Relaxed surfaces of Pd3Zr7 (P4/mmm)

Miller indices refer to the conventional cell with roughly a = 3.3 Å, c = 18.4 Å. A slab's termination, or an adsorbate's site, needn't be the most stable one. Unless it was free, the lattice is the bulk crystal's, which may come from another functional.

A (001) slab (6 Pd and 14 Zr atoms), relaxed in r2SCAN:
20
Lattice="4.7021 0 0 0 4.7021 0 0 0 33.3514" pbc="T T F"
Pd 0 0 7.825
Zr 2.351 0 9.202
Zr 0 2.351 9.202
Zr 0 0 11.241
Zr 2.351 2.351 11.222
Pd 2.351 0 12.924
Pd 0 2.351 12.924
Zr 0 0 14.613
Zr 2.351 2.351 14.628
Zr 2.351 0 16.676
Zr 0 2.351 16.676
Zr 0 0 18.723
Zr 2.351 2.351 18.738
Pd 2.351 0 20.427
Pd 0 2.351 20.427
Zr 0 0 22.13
Zr 2.351 2.351 22.111
Zr 2.351 0 24.149
Zr 0 2.351 24.149
Pd 2.351 2.351 25.526

A (001) slab (3 Pd and 7 Zr atoms), relaxed in r2SCAN with the first 4 atoms held:
10
Lattice="3.3249 0 0 0 3.3249 0 0 0 31.6398" pbc="T T F"
Pd 0 0 12.912
Zr 1.662 1.662 14.608
Zr 0 0 16.644
Pd 1.662 1.662 18.324
Pd 1.662 1.662 7.739
Zr 0 0 9.143
Zr 1.662 1.662 11.2
Zr 0 0 20.049
Zr 1.662 1.662 22.095
Zr 0 0 24.063

A (110) slab (15 Pd and 35 Zr atoms), relaxed in r2SCAN:
50
Lattice="4.7021 0 0 0 18.3514 0 0 0 24.4041" pbc="T T F"
Zr 0 7.101 7.55
Zr 0 11.251 7.55
Pd 0 0 7.597
Zr 2.351 1.623 7.588
Zr 0 3.802 7.566
Pd 2.351 5.407 7.627
Pd 2.351 12.945 7.627
Zr 0 14.55 7.566
Zr 2.351 16.729 7.588
Zr 2.351 9.176 7.743
Pd 0 5.439 9.742
Pd 0 12.913 9.742
Pd 2.351 0 9.797
Zr 0 1.718 9.837
Zr 2.351 3.716 9.835
Zr 0 9.176 9.84
Zr 2.351 14.635 9.835
Zr 0 16.634 9.837
Zr 2.351 7.106 9.876
Zr 2.351 11.245 9.876
Pd 0 0 12.202
Zr 2.351 1.702 12.202
Zr 0 3.751 12.202
Pd 2.351 5.386 12.202
Zr 0 7.142 12.202
Zr 2.351 9.176 12.202
Zr 0 11.21 12.202
Pd 2.351 12.965 12.202
Zr 0 14.6 12.202
Zr 2.351 16.649 12.202
Zr 2.351 7.106 14.529
Zr 2.351 11.245 14.529
Pd 2.351 0 14.607
Zr 0 1.718 14.567
Zr 2.351 3.716 14.569
Zr 0 9.176 14.565
Zr 2.351 14.635 14.569
Zr 0 16.634 14.567
Pd 0 5.439 14.662
Pd 0 12.913 14.662
Zr 2.351 9.176 16.662
Pd 0 0 16.807
Zr 2.351 1.623 16.816
Zr 0 3.802 16.838
Pd 2.351 5.407 16.777
Pd 2.351 12.945 16.777
Zr 0 14.55 16.838
Zr 2.351 16.729 16.816
Zr 0 7.101 16.855
Zr 0 11.251 16.855

A (105) slab (15 Pd and 35 Zr atoms), relaxed in r2SCAN:
50
Lattice="3.3249 0 0 0 24.7617 0 0 0 25.148" pbc="T T F"
Zr 0 5.15 7.534
Zr 0 0.505 7.623
Zr 0 15.263 7.645
Zr 1.662 17.934 7.641
Zr 1.662 22.616 7.613
Zr 1.662 7.874 7.732
Zr 0 10.58 7.737
Pd 1.662 2.866 7.832
Pd 0 20.298 7.911
Pd 1.662 12.947 7.969
Pd 1.662 0.606 9.886
Pd 1.662 10.668 9.94
Pd 0 18.017 9.854
Zr 0 3.012 9.996
Zr 1.662 5.669 10.101
Zr 0 13.091 10.142
Zr 1.662 20.434 10.088
Zr 1.662 15.714 10.191
Zr 0 23.064 10.161
Zr 0 8.329 10.251
Zr 0 0.803 12.424
Zr 1.662 18.191 12.412
Zr 0 10.83 12.461
Pd 1.662 23.182 12.52
Zr 1.662 3.452 12.574
Pd 1.662 8.484 12.628
Pd 0 15.833 12.574
Zr 0 6.1 12.724
Zr 1.662 13.474 12.736
Zr 0 20.835 12.687
Zr 0 23.336 14.897
Zr 1.662 1.235 15.047
Zr 0 8.601 14.987
Zr 1.662 15.951 14.957
Zr 0 18.575 15.006
Zr 1.662 11.232 15.06
Zr 0 3.892 15.152
Pd 1.662 20.997 15.208
Pd 1.662 6.298 15.262
Pd 0 13.648 15.294
Pd 0 11.368 17.237
Pd 1.662 18.718 17.179
Pd 1.662 4.038 17.317
Zr 0 21.085 17.411
Zr 1.662 23.791 17.416
Zr 0 6.399 17.525
Zr 1.662 9.05 17.535
Zr 1.662 13.732 17.507
Zr 0 16.402 17.503
Zr 0 1.754 17.614

A (111) slab (30 Pd and 70 Zr atoms), relaxed in r2SCAN:
100
Lattice="9.4041 0 0 2.351 18.5014 0 0 0 26.6599" pbc="T T F"
Pd 9.407 0.477 7.697
Zr 2.532 1.411 8.094
Zr 6.882 1.407 8.122
Zr 9.413 3.563 8.051
Zr 4.701 3.785 8.136
Pd 2.28 5.352 8.308
Pd 7.126 5.353 8.294
Zr 4.707 6.984 8.446
Zr 9.398 7.021 8.395
Zr 2.354 9.073 8.846
Zr 7.039 9.091 8.839
Zr 4.658 11.192 8.945
Zr 9.431 11.202 8.968
Pd 7.031 12.761 9.266
Pd 2.34 12.937 9.26
Zr 4.782 14.505 9.444
Zr 9.273 14.479 9.407
Zr 2.33 16.349 9.52
Pd 4.541 17.815 9.658
Pd 9.502 17.796 9.678
Zr 7.007 16.762 9.814
Zr 9.412 1.376 10.16
Zr 4.697 1.465 10.161
Zr 2.338 3.455 10.349
Zr 7.073 3.478 10.338
Pd 9.412 5.129 10.291
Pd 4.691 5.155 10.499
Zr 2.336 6.784 10.733
Zr 7.065 6.782 10.731
Zr 4.698 8.813 10.944
Zr 9.401 8.814 10.922
Zr 2.348 10.841 11.24
Zr 7.043 10.831 11.249
Pd 4.701 12.489 11.318
Pd 9.38 12.523 11.371
Zr 2.355 14.195 11.697
Zr 7.014 14.238 11.704
Pd 2.263 17.665 11.948
Zr 9.383 16.14 11.95
Zr 4.677 16.231 12.029
Zr 2.351 1.079 12.347
Zr 7.072 1.114 12.288
Pd 7.085 17.798 12.328
Zr 4.71 3.168 12.677
Zr 9.417 3.206 12.668
Pd 2.402 4.825 12.886
Pd 7.014 4.821 12.902
Zr 4.704 6.541 13.093
Zr 9.407 6.512 13.066
Zr 2.351 8.504 13.33
Zr 7.053 8.504 13.33
Zr 4.699 10.496 13.594
Zr 9.402 10.467 13.566
Pd 2.3 12.183 13.773
Pd 7.092 12.186 13.758
Zr 4.69 13.802 13.992
Zr 9.396 13.839 13.982
Zr 2.351 15.928 14.313
Pd 9.373 17.711 14.332
Zr 7.034 15.893 14.372
Zr 9.429 0.776 14.631
Zr 4.723 0.868 14.709
Pd 4.79 17.844 14.712
Zr 2.347 2.812 14.963
Zr 7.092 2.769 14.956
Pd 4.726 4.485 15.289
Pd 9.405 4.518 15.342
Zr 2.354 6.166 15.42
Zr 7.063 6.177 15.41
Zr 4.706 8.193 15.737
Zr 9.408 8.195 15.716
Zr 2.366 10.224 15.927
Zr 7.042 10.225 15.929
Pd 9.415 11.853 16.161
Zr 7.033 13.53 16.321
Zr 2.364 13.553 16.311
Pd 4.695 11.878 16.369
Zr 9.409 15.543 16.499
Zr 4.694 15.632 16.5
Zr 7.099 0.246 16.846
Pd 2.513 17.694 17.002
Pd 6.955 17.713 16.982
Zr 2.372 0.658 17.14
Zr 9.324 2.502 17.216
Zr 4.833 2.529 17.253
Pd 2.362 4.071 17.4
Pd 7.075 4.247 17.394
Zr 4.675 5.805 17.691
Zr 9.448 5.815 17.715
Zr 2.348 7.935 17.814
Zr 7.067 7.917 17.821
Zr 9.399 10.024 18.214
Zr 4.708 9.986 18.265
Pd 2.422 11.655 18.352
Pd 6.98 11.655 18.366
Zr 9.406 13.223 18.524
Zr 7.224 15.601 18.538
Zr 4.693 13.444 18.609
Zr 2.17 15.596 18.566
Pd 4.699 16.53 18.963
